Relaxed structures: P-31c Ti6O(10-10) on F-43m BAs(110)

2 cells of Ti6O(10-10) on 6 of BAs(110), with [0001] along [001]; the film is strained by +1.3% and −0.5% in the plane and +0.0% along its normal. The learned potential PET-MAD placed the film on the substrate, for up to three pairs of terminations. DFT then relaxed up to 6 Å on each side of the interface, with the rest of the substrate held and the rest of the film rigid, and the same atoms of each slab alone.

The interface (84 As, 84 B, 12 O and 72 Ti atoms), relaxed in r2SCAN+rVV10:
252
Lattice="0 9.5609 0 -10.1409 0 0 0 0 50.4" pbc="T T F"
As -6.764 1.116 7.268
As -3.384 1.116 7.268
As -0.003 1.116 7.268
As -6.764 5.897 7.268
As -3.384 5.897 7.268
As -0.003 5.897 7.268
B -8.454 2.119 7.795
B -5.073 2.119 7.795
B -1.693 2.119 7.795
B -8.454 6.899 7.795
B -5.073 6.899 7.795
B -1.693 6.899 7.795
As -8.451 3.611 9.109
As -5.071 3.611 9.109
As -1.69 3.611 9.109
B -6.762 4.776 9.094
B -3.381 4.776 9.094
B -0.001 4.776 9.094
As -8.451 8.392 9.109
As -5.071 8.392 9.109
As -1.69 8.392 9.109
B -6.762 9.556 9.094
B -3.381 9.556 9.094
B -0.001 9.556 9.094
As -10.138 1.188 10.795
As -6.758 1.188 10.795
As -3.378 1.188 10.795
B -8.448 2.383 10.812
B -5.068 2.383 10.812
B -1.688 2.383 10.812
As -10.138 5.969 10.795
As -6.758 5.969 10.795
As -3.378 5.969 10.795
B -8.448 7.164 10.812
B -5.068 7.164 10.812
B -1.688 7.164 10.812
B -6.761 0 12.488
B -3.38 0 12.488
B 0 0 12.488
As -8.451 3.585 12.488
As -5.07 3.585 12.488
As -1.69 3.585 12.488
B -6.761 4.78 12.488
B -3.38 4.78 12.488
B 0 4.78 12.488
As -8.451 8.366 12.488
As -5.07 8.366 12.488
As -1.69 8.366 12.488
As -6.761 1.195 14.178
As -3.38 1.195 14.178
As 0 1.195 14.178
B -8.451 2.39 14.178
B -5.07 2.39 14.178
B -1.69 2.39 14.178
As -6.761 5.976 14.178
As -3.38 5.976 14.178
As 0 5.976 14.178
B -8.451 7.171 14.178
B -5.07 7.171 14.178
B -1.69 7.171 14.178
B -6.761 0 15.868
B -3.38 0 15.868
B 0 0 15.868
As -8.451 3.585 15.868
As -5.07 3.585 15.868
As -1.69 3.585 15.868
B -6.761 4.78 15.868
B -3.38 4.78 15.868
B 0 4.78 15.868
As -8.451 8.366 15.868
As -5.07 8.366 15.868
As -1.69 8.366 15.868
As -6.761 1.195 17.558
As -3.38 1.195 17.558
As 0 1.195 17.558
B -8.451 2.39 17.558
B -5.07 2.39 17.558
B -1.69 2.39 17.558
As -6.761 5.976 17.558
As -3.38 5.976 17.558
As 0 5.976 17.558
B -8.451 7.171 17.558
B -5.07 7.171 17.558
B -1.69 7.171 17.558
B -6.761 0 19.248
B -3.38 0 19.248
B 0 0 19.248
As -8.451 3.585 19.248
As -5.07 3.585 19.248
As -1.69 3.585 19.248
B -6.761 4.78 19.248
B -3.38 4.78 19.248
B 0 4.78 19.248
As -8.451 8.366 19.248
As -5.07 8.366 19.248
As -1.69 8.366 19.248
As -6.761 1.195 20.938
As -3.38 1.195 20.938
As 0 1.195 20.938
B -8.451 2.39 20.938
B -5.07 2.39 20.938
B -1.69 2.39 20.938
As -6.761 5.976 20.938
As -3.38 5.976 20.938
As 0 5.976 20.938
B -8.451 7.171 20.938
B -5.07 7.171 20.938
B -1.69 7.171 20.938
B -6.761 0 22.628
B -3.38 0 22.628
B 0 0 22.628
As -8.451 3.585 22.628
As -5.07 3.585 22.628
As -1.69 3.585 22.628
B -6.761 4.78 22.628
B -3.38 4.78 22.628
B 0 4.78 22.628
As -8.451 8.366 22.628
As -5.07 8.366 22.628
As -1.69 8.366 22.628
As -6.761 1.195 24.319
As -3.38 1.195 24.319
As 0 1.195 24.319
B -8.451 2.39 24.319
B -5.07 2.39 24.319
B -1.69 2.39 24.319
As -6.761 5.976 24.319
As -3.38 5.976 24.319
As 0 5.976 24.319
B -8.451 7.171 24.319
B -5.07 7.171 24.319
B -1.69 7.171 24.319
As -8.461 3.67 25.931
As -5.073 3.58 25.988
B -6.755 4.801 26.017
B -3.377 4.751 26.034
B -0.023 4.804 26.027
As -5.07 8.332 26.045
As -1.689 8.347 26.001
As -8.446 8.396 25.957
B -10.14 9.522 25.955
B -6.743 9.549 25.985
B -3.374 9.522 26.003
As -1.674 3.561 26.076
B -8.471 2.478 27.506
As -10.024 1.165 27.584
As -6.829 1.256 27.6
B -8.476 7.26 27.592
As -3.341 1.15 27.692
B -1.626 2.31 27.731
B -5.012 2.368 27.662
As -3.375 5.919 27.747
As -10.118 6.037 27.712
As -6.868 5.999 27.717
B -1.727 7.169 27.693
B -5.096 7.121 27.765
As -5.035 3.701 29.2
B -7.621 0.505 29.338
As -8.569 3.351 29.34
B -3.434 0.123 29.544
B -9.299 0.406 29.5
B -7.717 5.253 29.466
As -8.326 8.12 29.477
As -4.923 8.198 29.529
As -1.884 8.215 29.466
B -3.385 4.938 29.637
B -9.43 5.233 29.557
Ti -1.343 1.152 29.689
Ti -5.628 1.226 30.137
Ti -1.293 5.901 30.383
As -1.992 3.433 30.478
Ti -6.704 3.955 30.941
Ti -8.198 1.589 31.269
Ti -0.059 8.675 31.276
Ti -8.356 6.306 31.429
Ti -3.454 6.688 31.511
Ti -9.865 3.984 31.583
Ti -4.316 3.979 31.612
O -1.488 0.453 31.7
Ti -3.258 1.427 31.656
O -6.605 0.421 31.802
Ti -5.038 8.771 31.905
Ti -0.593 1.736 32.953
Ti -5.816 1.809 33.021
Ti -7.625 8.773 33.012
Ti -2.268 4.105 33.098
O -9.167 5.259 33.067
O -4.025 5.346 33.057
Ti -5.828 6.455 33.083
Ti -0.632 6.536 33.074
Ti -2.305 8.776 33.114
Ti -7.572 3.984 33.256
Ti -3.275 1.761 34.535
Ti -10.04 4.027 34.542
Ti -4.884 4.043 34.492
Ti -8.323 6.519 34.489
Ti -3.281 6.575 34.501
Ti -8.37 1.718 34.565
Ti -9.998 8.794 34.562
Ti -5.011 8.787 34.608
O -9.187 0.492 36.003
O -4.117 0.492 36.003
Ti -5.784 1.749 35.988
Ti -0.713 1.749 35.988
Ti -7.487 4.022 36.011
Ti -2.417 4.022 36.011
Ti -5.812 6.531 36.017
Ti -0.742 6.531 36.017
Ti -7.522 8.791 35.99
Ti -2.451 8.791 35.99
Ti -8.345 1.747 37.454
Ti -3.275 1.747 37.454
Ti -10.058 4.01 37.476
Ti -4.987 4.01 37.476
O -6.652 5.273 37.468
O -1.581 5.273 37.468
Ti -8.319 6.53 37.476
Ti -3.248 6.53 37.476
Ti -10.023 8.802 37.458
Ti -4.952 8.802 37.458
Ti -7.544 4.059 38.927
Ti -2.474 4.059 38.927
Ti -5.803 6.5 38.9
Ti -0.732 6.5 38.9
Ti -5.807 1.754 38.97
Ti -0.737 1.754 38.97
Ti -7.464 8.825 38.955
Ti -2.393 8.825 38.955
O -6.634 0.522 40.412
O -1.563 0.522 40.412
Ti -8.315 1.752 40.363
Ti -3.244 1.752 40.363
Ti -8.386 6.526 40.404
Ti -3.315 6.526 40.404
Ti -10.056 8.803 40.386
Ti -4.986 8.803 40.386
Ti -10.087 4.015 40.509
Ti -5.017 4.015 40.509
Ti -5.599 1.594 41.814
Ti -0.528 1.594 41.814
Ti -7.654 4.044 41.789
Ti -2.583 4.044 41.789
Ti -5.854 6.438 41.775
Ti -0.784 6.438 41.775
Ti -7.48 8.855 41.837
Ti -2.409 8.855 41.837
O -9.242 5.303 41.921
O -4.172 5.303 41.921
Ti -8.306 6.568 43.152
Ti -3.236 6.568 43.152
Ti -10.128 8.591 43.176
Ti -5.058 8.591 43.176

The strained slab of P-31c Ti6O(10-10) alone (12 O and 72 Ti atoms), relaxed in r2SCAN+rVV10:
84
Lattice="0 9.5609 0 -10.1409 0 0 0 0 25.92" pbc="T T F"
Ti -7.585 3.792 6.505
Ti -2.515 3.792 6.505
Ti -5.758 1.818 6.563
Ti -0.687 1.818 6.563
O -6.691 0.523 7.78
O -1.62 0.522 7.779
Ti -9.986 4.065 7.846
Ti -4.915 4.065 7.846
Ti -8.396 1.633 7.851
Ti -3.325 1.632 7.851
Ti -8.14 6.451 7.924
Ti -3.07 6.45 7.924
Ti -5.165 8.745 7.881
Ti -0.094 8.745 7.881
Ti -7.556 8.793 9.205
Ti -2.485 8.793 9.205
Ti -5.808 1.723 9.293
Ti -0.738 1.723 9.293
Ti -7.524 3.997 9.258
Ti -2.454 3.997 9.258
O -9.188 5.3 9.283
O -4.117 5.3 9.283
Ti -5.811 6.509 9.349
Ti -0.741 6.509 9.349
Ti -10.017 4.02 10.726
Ti -4.946 4.02 10.727
Ti -8.333 6.519 10.725
Ti -3.263 6.519 10.725
Ti -8.326 1.739 10.798
Ti -3.256 1.739 10.798
Ti -10.057 8.832 10.761
Ti -4.986 8.832 10.761
O -9.178 0.493 12.226
O -4.108 0.493 12.226
Ti -5.774 1.75 12.211
Ti -0.704 1.75 12.211
Ti -7.478 4.023 12.233
Ti -2.408 4.023 12.233
Ti -5.803 6.532 12.239
Ti -0.732 6.532 12.239
Ti -7.512 8.793 12.213
Ti -2.442 8.793 12.213
Ti -8.336 1.748 13.676
Ti -3.266 1.748 13.676
Ti -10.049 4.011 13.699
Ti -4.978 4.011 13.699
O -6.642 5.274 13.691
O -1.572 5.274 13.691
Ti -8.309 6.531 13.699
Ti -3.239 6.531 13.699
Ti -10.013 8.803 13.681
Ti -4.943 8.803 13.681
Ti -7.535 4.061 15.149
Ti -2.465 4.061 15.149
Ti -5.793 6.502 15.123
Ti -0.723 6.502 15.123
Ti -5.798 1.756 15.193
Ti -0.727 1.756 15.193
Ti -7.455 8.826 15.177
Ti -2.384 8.826 15.177
O -6.624 0.524 16.635
O -1.554 0.524 16.635
Ti -8.306 1.753 16.586
Ti -3.235 1.753 16.586
Ti -8.377 6.528 16.626
Ti -3.306 6.528 16.626
Ti -10.047 8.805 16.609
Ti -4.976 8.805 16.609
Ti -10.078 4.016 16.732
Ti -5.007 4.016 16.732
Ti -5.59 1.596 18.037
Ti -0.519 1.596 18.037
Ti -7.645 4.045 18.012
Ti -2.574 4.045 18.012
Ti -5.845 6.44 17.998
Ti -0.774 6.44 17.998
O -9.233 5.304 18.143
O -4.163 5.304 18.143
Ti -7.47 8.857 18.059
Ti -2.4 8.857 18.059
Ti -8.297 6.57 19.375
Ti -3.227 6.57 19.375
Ti -10.119 8.593 19.399
Ti -5.049 8.593 19.399

The interface (84 As, 84 B, 12 O and 72 Ti atoms), relaxed in r2SCAN+rVV10:
252
Lattice="0 9.5609 0 -10.1409 0 0 0 0 50.4" pbc="T T F"
As -6.764 1.116 7.555
As -3.384 1.116 7.555
As -0.003 1.116 7.555
As -6.764 5.897 7.555
As -3.384 5.897 7.555
As -0.003 5.897 7.555
B -8.454 2.119 8.082
B -5.073 2.119 8.082
B -1.693 2.119 8.082
B -8.454 6.899 8.082
B -5.073 6.899 8.082
B -1.693 6.899 8.082
As -8.451 3.611 9.396
As -5.071 3.611 9.396
As -1.69 3.611 9.396
B -6.762 4.776 9.381
B -3.381 4.776 9.381
B -0.001 4.776 9.381
As -8.451 8.392 9.396
As -5.071 8.392 9.396
As -1.69 8.392 9.396
B -6.762 9.556 9.381
B -3.381 9.556 9.381
B -0.001 9.556 9.381
As -10.138 1.188 11.082
As -6.758 1.188 11.082
As -3.378 1.188 11.082
B -8.448 2.383 11.099
B -5.068 2.383 11.099
B -1.688 2.383 11.099
As -10.138 5.969 11.082
As -6.758 5.969 11.082
As -3.378 5.969 11.082
B -8.448 7.164 11.099
B -5.068 7.164 11.099
B -1.688 7.164 11.099
B -6.761 0 12.775
B -3.38 0 12.775
B 0 0 12.775
As -8.451 3.585 12.775
As -5.07 3.585 12.775
As -1.69 3.585 12.775
B -6.761 4.78 12.775
B -3.38 4.78 12.775
B 0 4.78 12.775
As -8.451 8.366 12.775
As -5.07 8.366 12.775
As -1.69 8.366 12.775
As -6.761 1.195 14.465
As -3.38 1.195 14.465
As 0 1.195 14.465
B -8.451 2.39 14.465
B -5.07 2.39 14.465
B -1.69 2.39 14.465
As -6.761 5.976 14.465
As -3.38 5.976 14.465
As 0 5.976 14.465
B -8.451 7.171 14.465
B -5.07 7.171 14.465
B -1.69 7.171 14.465
B -6.761 0 16.155
B -3.38 0 16.155
B 0 0 16.155
As -8.451 3.585 16.155
As -5.07 3.585 16.155
As -1.69 3.585 16.155
B -6.761 4.78 16.155
B -3.38 4.78 16.155
B 0 4.78 16.155
As -8.451 8.366 16.155
As -5.07 8.366 16.155
As -1.69 8.366 16.155
As -6.761 1.195 17.845
As -3.38 1.195 17.845
As 0 1.195 17.845
B -8.451 2.39 17.845
B -5.07 2.39 17.845
B -1.69 2.39 17.845
As -6.761 5.976 17.845
As -3.38 5.976 17.845
As 0 5.976 17.845
B -8.451 7.171 17.845
B -5.07 7.171 17.845
B -1.69 7.171 17.845
B -6.761 0 19.535
B -3.38 0 19.535
B 0 0 19.535
As -8.451 3.585 19.535
As -5.07 3.585 19.535
As -1.69 3.585 19.535
B -6.761 4.78 19.535
B -3.38 4.78 19.535
B 0 4.78 19.535
As -8.451 8.366 19.535
As -5.07 8.366 19.535
As -1.69 8.366 19.535
As -6.761 1.195 21.225
As -3.38 1.195 21.225
As 0 1.195 21.225
B -8.451 2.39 21.225
B -5.07 2.39 21.225
B -1.69 2.39 21.225
As -6.761 5.976 21.225
As -3.38 5.976 21.225
As 0 5.976 21.225
B -8.451 7.171 21.225
B -5.07 7.171 21.225
B -1.69 7.171 21.225
B -6.761 0 22.916
B -3.38 0 22.916
B 0 0 22.916
As -8.451 3.585 22.916
As -5.07 3.585 22.916
As -1.69 3.585 22.916
B -6.761 4.78 22.916
B -3.38 4.78 22.916
B 0 4.78 22.916
As -8.451 8.366 22.916
As -5.07 8.366 22.916
As -1.69 8.366 22.916
As -6.761 1.195 24.606
As -3.38 1.195 24.606
As 0 1.195 24.606
B -8.451 2.39 24.606
B -5.07 2.39 24.606
B -1.69 2.39 24.606
As -6.761 5.976 24.606
As -3.38 5.976 24.606
As 0 5.976 24.606
B -8.451 7.171 24.606
B -5.07 7.171 24.606
B -1.69 7.171 24.606
B -3.379 0 26.311
B -0.007 0.006 26.31
As -8.463 3.589 26.298
As -5.072 3.582 26.264
As -1.685 3.582 26.3
B -6.759 4.772 26.267
B -3.382 4.773 26.28
B -0.01 4.78 26.305
As -8.472 8.368 26.264
As -5.076 8.375 26.313
As -1.694 8.372 26.299
B -6.785 9.557 26.301
B -5.096 2.347 27.885
As -6.79 5.991 27.933
B -8.492 7.14 27.896
As -10.123 1.173 28.047
As -6.814 1.191 28.001
As -3.371 1.204 28.016
B -8.477 2.413 27.989
B -1.667 2.373 27.975
As -3.38 5.984 27.981
As -0.027 5.955 28.026
B -5.077 7.186 28.013
B -1.674 7.202 27.993
As -5.245 3.447 29.585
B -3.421 4.713 29.58
B -6.83 4.825 29.56
As -8.459 8.241 29.567
B -6.849 0.033 29.72
As -1.692 3.526 29.745
As -8.584 3.558 29.729
As -5.112 8.514 29.716
B -3.373 0.142 29.788
As -1.538 8.269 29.823
B -10.002 0.07 29.862
B -0.021 4.902 29.859
Ti -5.031 6.026 30.481
Ti -1.618 1.108 31.061
Ti -1.831 5.901 31.067
Ti -6.2 1.585 31.335
Ti -3.615 3.554 31.531
Ti -3.356 8.338 31.601
Ti -7.182 4.346 31.669
Ti -8.118 9.014 31.756
Ti -9.085 1.731 32.066
Ti -0.78 3.681 32.441
Ti -9.236 6.208 32.481
O -2.382 2.356 32.636
Ti -5.731 8.282 32.602
O -7.334 2.582 32.743
Ti -0.749 8.474 32.669
Ti -4.014 1.067 32.829
Ti -4.145 5.909 32.922
Ti -5.523 3.414 33.391
Ti -1.436 1.096 33.997
Ti -1.592 5.906 33.958
Ti -6.784 1.066 34.074
Ti -8.473 3.716 34.095
Ti -6.824 5.941 34.11
O -0.011 7.19 34.11
O -5.158 7.157 34.232
Ti -3.076 3.479 34.287
Ti -8.581 8.497 34.266
Ti -3.42 8.381 34.353
Ti -9.305 5.953 35.534
Ti -4.233 5.871 35.622
Ti -5.942 8.438 35.641
Ti -0.878 8.39 35.616
Ti -9.348 1.201 35.676
Ti -4.286 1.207 35.669
Ti -0.857 3.673 35.686
Ti -6.08 3.694 35.803
Ti -6.812 1.143 37.115
Ti -1.742 1.143 37.115
O -5.146 2.4 37.13
O -0.075 2.4 37.13
Ti -8.55 3.661 37.117
Ti -3.48 3.661 37.117
Ti -6.841 5.922 37.143
Ti -1.77 5.922 37.143
Ti -8.516 8.431 37.137
Ti -3.446 8.431 37.137
Ti -9.357 1.163 38.562
Ti -4.286 1.163 38.562
Ti -5.998 3.631 38.569
Ti -0.927 3.631 38.569
Ti -9.337 5.918 38.596
Ti -4.267 5.918 38.596
O -7.68 7.179 38.593
O -2.609 7.179 38.593
Ti -6.024 8.442 38.595
Ti -0.954 8.442 38.595
Ti -6.761 5.966 40.025
Ti -1.69 5.966 40.025
Ti -8.593 8.393 40.023
Ti -3.523 8.393 40.023
Ti -6.853 1.155 40.095
Ti -1.782 1.155 40.095
Ti -8.503 3.635 40.091
Ti -3.432 3.635 40.091
Ti -9.362 1.117 41.453
Ti -4.292 1.117 41.453
Ti -5.997 3.677 41.461
Ti -0.926 3.677 41.461
O -7.678 2.395 41.586
O -2.607 2.395 41.586
Ti -9.238 5.913 41.634
Ti -4.168 5.913 41.634
Ti -6.107 8.433 41.627
Ti -1.037 8.433 41.627
Ti -6.607 1.276 42.9
Ti -1.536 1.276 42.9
Ti -8.745 3.511 42.902
Ti -3.674 3.511 42.902
Ti -6.628 5.943 42.919
Ti -1.557 5.943 42.919
Ti -8.721 8.41 42.912
Ti -3.65 8.41 42.912
O -5.136 7.172 42.966
O -0.066 7.172 42.966

The strained slab of P-31c Ti6O(10-10) alone (12 O and 72 Ti atoms), relaxed in r2SCAN+rVV10:
84
Lattice="0 9.5609 0 -10.1409 0 0 0 0 25.6" pbc="T T F"
Ti -6.758 1.222 7.011
Ti -1.689 1.222 7.011
Ti -8.896 3.635 7.011
Ti -3.826 3.635 7.011
Ti -6.822 6.005 7.015
Ti -1.752 6.005 7.015
Ti -8.832 8.412 7.014
Ti -3.763 8.413 7.014
O -7.827 2.429 8.274
O -2.757 2.429 8.274
Ti -9.527 1.185 8.414
Ti -4.457 1.185 8.415
Ti -6.127 3.673 8.415
Ti -1.057 3.673 8.414
Ti -9.531 6.011 8.395
Ti -4.461 6.011 8.395
Ti -6.123 8.407 8.395
Ti -1.053 8.407 8.395
Ti -7.02 1.183 9.807
Ti -1.949 1.183 9.807
Ti -8.634 3.675 9.808
Ti -3.563 3.675 9.808
Ti -6.939 5.974 9.845
Ti -1.868 5.973 9.844
Ti -8.716 8.445 9.842
Ti -3.645 8.445 9.842
O -5.292 7.209 9.904
O -0.222 7.209 9.903
Ti -9.513 1.18 11.329
Ti -4.443 1.18 11.329
Ti -6.139 3.679 11.33
Ti -1.069 3.679 11.33
Ti -9.499 5.936 11.284
Ti -4.428 5.936 11.285
Ti -6.153 8.484 11.286
Ti -1.083 8.483 11.285
Ti -6.958 1.173 12.77
Ti -1.888 1.173 12.77
O -5.292 2.43 12.785
O -0.221 2.43 12.785
Ti -8.697 3.691 12.772
Ti -3.626 3.691 12.772
Ti -6.987 5.952 12.798
Ti -1.916 5.952 12.798
Ti -8.662 8.461 12.792
Ti -3.592 8.461 12.792
Ti -9.503 1.193 14.217
Ti -4.432 1.193 14.217
Ti -6.144 3.661 14.223
Ti -1.073 3.661 14.223
O -7.826 7.21 14.248
O -2.756 7.21 14.248
Ti -6.171 8.472 14.249
Ti -1.1 8.472 14.249
Ti -9.483 5.948 14.251
Ti -4.413 5.948 14.251
Ti -6.999 1.185 15.749
Ti -1.928 1.185 15.749
Ti -8.649 3.665 15.746
Ti -3.579 3.665 15.746
Ti -6.907 5.996 15.679
Ti -1.837 5.996 15.679
Ti -8.739 8.423 15.678
Ti -3.669 8.423 15.678
Ti -9.508 1.147 17.108
Ti -4.438 1.147 17.108
Ti -6.143 3.707 17.116
Ti -1.072 3.707 17.116
O -7.824 2.425 17.24
O -2.753 2.425 17.24
Ti -9.384 5.943 17.288
Ti -4.314 5.943 17.288
Ti -6.253 8.463 17.281
Ti -1.183 8.463 17.281
Ti -6.753 1.306 18.555
Ti -1.682 1.306 18.555
Ti -8.891 3.541 18.557
Ti -3.82 3.541 18.557
Ti -6.774 5.973 18.574
Ti -1.703 5.973 18.574
O -5.282 7.202 18.621
O -0.212 7.202 18.621
Ti -8.867 8.44 18.567
Ti -3.796 8.44 18.567

The interface (84 As, 84 B, 12 O and 72 Ti atoms), relaxed in r2SCAN+rVV10:
252
Lattice="0 9.5609 0 -10.1409 0 0 0 0 50.4" pbc="T T F"
As -6.764 1.116 7.337
As -3.384 1.116 7.337
As -0.003 1.116 7.337
As -6.764 5.897 7.337
As -3.384 5.897 7.337
As -0.003 5.897 7.337
B -8.454 2.119 7.864
B -5.073 2.119 7.864
B -1.693 2.119 7.864
B -8.454 6.899 7.864
B -5.073 6.899 7.864
B -1.693 6.899 7.864
As -8.451 3.611 9.178
As -5.071 3.611 9.178
As -1.69 3.611 9.178
B -6.762 4.776 9.163
B -3.381 4.776 9.163
B -0.001 4.776 9.163
As -8.451 8.392 9.178
As -5.071 8.392 9.178
As -1.69 8.392 9.178
B -6.762 9.556 9.163
B -3.381 9.556 9.163
B -0.001 9.556 9.163
As -10.138 1.188 10.864
As -6.758 1.188 10.864
As -3.378 1.188 10.864
B -8.448 2.383 10.881
B -5.068 2.383 10.881
B -1.688 2.383 10.881
As -10.138 5.969 10.864
As -6.758 5.969 10.864
As -3.378 5.969 10.864
B -8.448 7.164 10.881
B -5.068 7.164 10.881
B -1.688 7.164 10.881
B -6.761 0 12.556
B -3.38 0 12.556
B 0 0 12.556
As -8.451 3.585 12.556
As -5.07 3.585 12.556
As -1.69 3.585 12.556
B -6.761 4.78 12.556
B -3.38 4.78 12.556
B 0 4.78 12.556
As -8.451 8.366 12.556
As -5.07 8.366 12.556
As -1.69 8.366 12.556
As -6.761 1.195 14.247
As -3.38 1.195 14.247
As 0 1.195 14.247
B -8.451 2.39 14.247
B -5.07 2.39 14.247
B -1.69 2.39 14.247
As -6.761 5.976 14.247
As -3.38 5.976 14.247
As 0 5.976 14.247
B -8.451 7.171 14.247
B -5.07 7.171 14.247
B -1.69 7.171 14.247
B -6.761 0 15.937
B -3.38 0 15.937
B 0 0 15.937
As -8.451 3.585 15.937
As -5.07 3.585 15.937
As -1.69 3.585 15.937
B -6.761 4.78 15.937
B -3.38 4.78 15.937
B 0 4.78 15.937
As -8.451 8.366 15.937
As -5.07 8.366 15.937
As -1.69 8.366 15.937
As -6.761 1.195 17.627
As -3.38 1.195 17.627
As 0 1.195 17.627
B -8.451 2.39 17.627
B -5.07 2.39 17.627
B -1.69 2.39 17.627
As -6.761 5.976 17.627
As -3.38 5.976 17.627
As 0 5.976 17.627
B -8.451 7.171 17.627
B -5.07 7.171 17.627
B -1.69 7.171 17.627
B -6.761 0 19.317
B -3.38 0 19.317
B 0 0 19.317
As -8.451 3.585 19.317
As -5.07 3.585 19.317
As -1.69 3.585 19.317
B -6.761 4.78 19.317
B -3.38 4.78 19.317
B 0 4.78 19.317
As -8.451 8.366 19.317
As -5.07 8.366 19.317
As -1.69 8.366 19.317
As -6.761 1.195 21.007
As -3.38 1.195 21.007
As 0 1.195 21.007
B -8.451 2.39 21.007
B -5.07 2.39 21.007
B -1.69 2.39 21.007
As -6.761 5.976 21.007
As -3.38 5.976 21.007
As 0 5.976 21.007
B -8.451 7.171 21.007
B -5.07 7.171 21.007
B -1.69 7.171 21.007
B -6.761 0 22.697
B -3.38 0 22.697
B 0 0 22.697
As -8.451 3.585 22.697
As -5.07 3.585 22.697
As -1.69 3.585 22.697
B -6.761 4.78 22.697
B -3.38 4.78 22.697
B 0 4.78 22.697
As -8.451 8.366 22.697
As -5.07 8.366 22.697
As -1.69 8.366 22.697
As -6.761 1.195 24.387
As -3.38 1.195 24.387
As 0 1.195 24.387
B -8.451 2.39 24.387
B -5.07 2.39 24.387
B -1.69 2.39 24.387
As -6.761 5.976 24.387
As -3.38 5.976 24.387
As 0 5.976 24.387
B -8.451 7.171 24.387
B -5.07 7.171 24.387
B -1.69 7.171 24.387
B -6.745 0.01 26.08
B -3.393 0.004 26.089
As -8.444 3.587 26.063
As -5.078 3.586 26.095
As -1.692 3.594 26.055
B -10.137 4.769 26.063
B -6.759 4.788 26.083
B -3.391 4.772 26.087
As -8.443 8.369 26.085
As -5.07 8.36 26.087
As -1.695 8.37 26.056
B -10.136 9.548 26.059
B -8.426 2.394 27.738
B -1.69 2.373 27.702
B -8.469 7.144 27.748
B -1.696 7.086 27.655
As -10.133 1.216 27.751
As -6.747 1.206 27.786
As -3.385 1.213 27.801
B -5.067 2.436 27.828
As -3.384 5.949 27.802
As -0.005 5.93 27.77
As -6.757 5.995 27.784
B -5.066 7.18 27.788
B -0.051 9.342 29.162
As -1.766 8.251 29.304
B -6.827 0.02 29.414
As -1.698 3.452 29.426
B -3.326 0.041 29.517
As -8.454 3.575 29.465
B -10.11 4.809 29.518
B -6.825 4.908 29.489
As -8.508 8.299 29.542
As -4.998 8.322 29.532
As -4.978 3.679 29.597
B -3.267 4.888 29.62
Ti -3.661 1.8 31.081
Ti -8.833 6.248 31.239
Ti -8.576 1.791 31.34
Ti -3.565 6.758 31.338
Ti -1.376 4.772 31.397
Ti -6.763 4.167 31.523
Ti -6.769 9.155 31.507
Ti -1.728 9.309 31.482
O -0.065 0.787 31.574
O -5.159 0.734 31.764
Ti -1.099 2.155 32.656
Ti -4.143 4.243 32.776
O -7.682 5.469 32.787
O -2.57 5.643 32.79
Ti -9.305 9.037 32.825
Ti -5.987 2.057 32.924
Ti -6.024 6.754 32.861
Ti -4.201 9.004 32.876
Ti -9.338 4.186 33.05
Ti -0.921 6.912 32.988
Ti -8.478 6.762 34.218
Ti -3.399 2 34.331
Ti -1.772 4.359 34.285
Ti -3.476 6.76 34.279
Ti -8.455 1.966 34.358
Ti -6.782 4.339 34.37
Ti -6.761 9.043 34.414
Ti -1.712 9.088 34.413
Ti -0.874 2.052 35.686
O -7.632 0.753 35.814
O -2.546 0.788 35.802
Ti -5.962 2.017 35.802
Ti -9.301 4.292 35.823
Ti -4.266 4.297 35.779
Ti -5.937 6.784 35.82
Ti -0.861 6.787 35.822
Ti -9.291 9.033 35.77
Ti -4.214 9.073 35.802
Ti -8.45 2.018 37.247
Ti -3.38 2.018 37.247
Ti -6.773 9.072 37.242
Ti -1.703 9.072 37.242
Ti -6.746 4.29 37.265
Ti -1.676 4.29 37.265
O -5.079 5.547 37.257
O -0.009 5.547 37.257
Ti -8.485 6.81 37.265
Ti -3.415 6.81 37.265
Ti -5.91 2.02 38.741
Ti -0.84 2.02 38.741
Ti -9.287 4.311 38.703
Ti -4.217 4.311 38.703
Ti -5.937 6.781 38.706
Ti -0.867 6.781 38.706
Ti -9.313 9.068 38.745
Ti -4.242 9.068 38.745
O -5.079 0.765 40.177
O -0.009 0.765 40.177
Ti -8.491 1.99 40.193
Ti -3.421 1.99 40.193
Ti -6.777 4.314 40.237
Ti -1.706 4.314 40.237
Ti -8.446 6.77 40.231
Ti -3.375 6.77 40.231
Ti -6.742 9.103 40.192
Ti -1.671 9.103 40.192
Ti -9.288 4.276 41.61
Ti -4.218 4.276 41.61
Ti -5.941 6.814 41.613
Ti -0.87 6.814 41.613
Ti -9.285 9.115 41.648
Ti -4.215 9.115 41.648
Ti -5.94 1.966 41.656
Ti -0.869 1.966 41.656
O -7.612 5.543 41.773
O -2.542 5.543 41.773
Ti -6.534 4.331 43.039
Ti -1.463 4.331 43.039
Ti -8.69 6.753 43.038
Ti -3.619 6.753 43.038
Ti -8.622 2.03 43.058
Ti -3.552 2.03 43.058
Ti -6.598 9.05 43.061
Ti -1.528 9.05 43.061
